Relaxed surfaces of ThPt3 (Pm-3m)

Miller indices refer to the conventional cell with roughly a = 4.2 Å. A slab's termination, or an adsorbate's site, needn't be the most stable one. Unless it was free, the lattice is the bulk crystal's, which may come from another functional.

A (111) slab (18 Pt and 6 Th atoms), relaxed in r2SCAN:
24
Lattice="5.9635 0 0 2.9818 5.1645 0 0 0 27.7929" pbc="T T F"
Th 0 0 7.754
Pt 4.483 2.588 7.9
Pt 7.444 2.588 7.9
Pt 5.964 5.153 7.9
Th 5.964 3.443 10.196
Pt 1.465 0.846 10.271
Pt 4.498 0.846 10.271
Pt 2.982 3.473 10.271
Th 2.982 1.722 12.676
Pt 5.964 1.724 12.695
Pt 4.475 4.303 12.695
Pt 7.452 4.303 12.695
Th 0 0 15.117
Pt 4.475 2.583 15.098
Pt 7.452 2.583 15.098
Pt 5.964 5.162 15.098
Pt 1.517 0.876 17.522
Pt 4.447 0.876 17.522
Pt 2.982 3.413 17.522
Th 5.964 3.443 17.597
Pt 5.964 1.734 19.893
Pt 4.483 4.298 19.893
Pt 7.444 4.298 19.893
Th 2.982 1.722 20.039

A (221) slab (48 Pt and 16 Th atoms), relaxed in r2SCAN:
64
Lattice="5.9635 0 0 0 17.8905 0 0 0 26.8649" pbc="T T F"
Pt 1.402 1.225 8.09
Pt 4.562 1.225 8.09
Th 0 7.781 8.531
Th 2.982 16.82 8.518
Pt 0 16.677 8.645
Pt 2.982 7.784 8.723
Pt 1.463 5.495 9.301
Pt 4.501 5.495 9.301
Pt 1.501 14.404 9.343
Pt 4.462 14.404 9.343
Th 2.982 2.973 9.723
Th 0 11.987 9.788
Pt 0 3.058 9.928
Pt 2.982 11.981 9.971
Pt 1.455 9.514 10.385
Pt 4.509 9.514 10.385
Pt 1.53 0.474 10.733
Pt 4.433 0.474 10.733
Th 2.982 6.948 11.347
Pt 0 7.067 11.342
Th 0 15.86 11.366
Pt 2.982 15.892 11.426
Pt 1.511 4.455 12.033
Pt 4.452 4.455 12.033
Pt 1.469 13.397 12.078
Pt 4.494 13.397 12.078
Pt 0 10.91 12.577
Th 2.982 10.926 12.626
Th 0 2.02 12.712
Pt 2.982 2.024 12.696
Pt 1.482 8.456 13.417
Pt 4.481 8.456 13.417
Pt 1.482 17.386 13.448
Pt 4.481 17.386 13.448
Th 0 5.931 14.153
Pt 2.982 5.927 14.169
Th 2.982 14.916 14.239
Pt 0 14.932 14.287
Pt 1.511 3.497 14.832
Pt 4.452 3.497 14.832
Pt 1.469 12.445 14.786
Pt 4.494 12.445 14.786
Pt 2.982 9.95 15.439
Pt 0 0.884 15.523
Th 2.982 1.003 15.518
Th 0 9.982 15.499
Pt 1.53 7.478 16.132
Pt 4.433 7.478 16.132
Pt 1.455 16.328 16.48
Pt 4.509 16.328 16.48
Pt 0 4.893 16.937
Pt 2.982 13.861 16.894
Th 2.982 4.979 17.142
Th 0 13.855 17.077
Pt 1.501 11.438 17.522
Pt 4.462 11.438 17.522
Pt 1.463 2.456 17.564
Pt 4.501 2.456 17.564
Pt 2.982 0.167 18.142
Pt 0 9.165 18.22
Th 0 0.17 18.334
Th 2.982 9.022 18.347
Pt 1.402 6.727 18.774
Pt 4.562 6.727 18.774

A (211) slab (42 Pt and 14 Th atoms), relaxed in r2SCAN:
56
Lattice="5.9635 0 0 0 14.6075 0 0 0 27.6706" pbc="T T F"
Pt 1.525 0.177 8.066
Pt 4.438 0.177 8.066
Th 0 2.468 8.612
Th 0 9.87 8.727
Pt 2.982 2.547 8.818
Pt 2.982 10.019 8.999
Pt 1.435 12.247 9.513
Pt 4.529 12.247 9.513
Pt 1.46 4.878 9.6
Pt 4.503 4.878 9.6
Th 2.982 7.318 10.135
Pt 0 7.35 10.254
Th 2.982 0.066 10.438
Pt 0 0.036 10.482
Pt 1.456 2.466 11.31
Pt 4.508 2.466 11.31
Pt 1.443 9.655 11.281
Pt 4.52 9.655 11.281
Th 0 4.921 12.074
Pt 2.982 4.928 12.131
Pt 2.982 12.14 12.134
Th 0 12.164 12.076
Pt 1.522 7.314 12.934
Pt 4.442 7.314 12.934
Pt 1.487 14.577 13.018
Pt 4.476 14.577 13.018
Pt 0 2.435 13.835
Th 2.982 2.435 13.835
Pt 0 9.738 13.835
Th 2.982 9.738 13.835
Pt 1.487 4.899 14.652
Pt 4.476 4.899 14.652
Pt 1.522 12.163 14.736
Pt 4.442 12.163 14.736
Pt 2.982 7.337 15.536
Pt 2.982 14.549 15.539
Th 0 7.313 15.594
Th 0 14.556 15.596
Pt 1.456 2.403 16.36
Pt 4.508 2.403 16.36
Pt 1.443 9.822 16.389
Pt 4.52 9.822 16.389
Pt 0 4.833 17.188
Th 2.982 4.803 17.233
Pt 0 12.127 17.416
Th 2.982 12.159 17.536
Pt 1.46 14.599 18.07
Pt 4.503 14.599 18.07
Pt 1.435 7.229 18.157
Pt 4.529 7.229 18.157
Pt 2.982 9.458 18.671
Pt 2.982 2.322 18.852
Th 0 9.607 18.944
Th 0 2.401 19.059
Pt 1.525 4.692 19.605
Pt 4.438 4.692 19.605

A (110) slab (30 Pt and 10 Th atoms), relaxed in r2SCAN:
40
Lattice="5.9635 0 0 0 8.4337 0 0 0 30.5288" pbc="T T F"
Pt 1.569 6.325 8.104
Pt 4.395 6.325 8.104
Th 0 4.275 9.215
Th 0 8.375 9.215
Pt 2.982 0.016 9.47
Pt 2.982 4.2 9.47
Pt 1.447 2.108 10.654
Pt 4.517 2.108 10.654
Pt 1.441 6.325 10.911
Pt 4.523 6.325 10.911
Th 2.982 0.034 12.271
Pt 0 0.072 12.253
Pt 0 4.145 12.253
Th 2.982 4.183 12.271
Pt 1.492 2.108 13.806
Pt 4.472 2.108 13.806
Pt 1.492 6.325 13.775
Pt 4.472 6.325 13.775
Th 0 0 15.264
Pt 2.982 0 15.264
Th 0 4.217 15.264
Pt 2.982 4.217 15.264
Pt 1.492 6.325 16.723
Pt 4.472 6.325 16.723
Pt 1.492 2.108 16.754
Pt 4.472 2.108 16.754
Pt 0 4.289 18.276
Th 2.982 4.251 18.258
Pt 0 8.362 18.276
Th 2.982 8.4 18.258
Pt 1.441 2.108 19.617
Pt 4.523 2.108 19.617
Pt 1.447 6.325 19.875
Pt 4.517 6.325 19.875
Pt 2.982 4.233 21.059
Pt 2.982 8.417 21.059
Th 0 0.059 21.314
Th 0 4.158 21.314
Pt 1.569 2.108 22.424
Pt 4.395 2.108 22.424
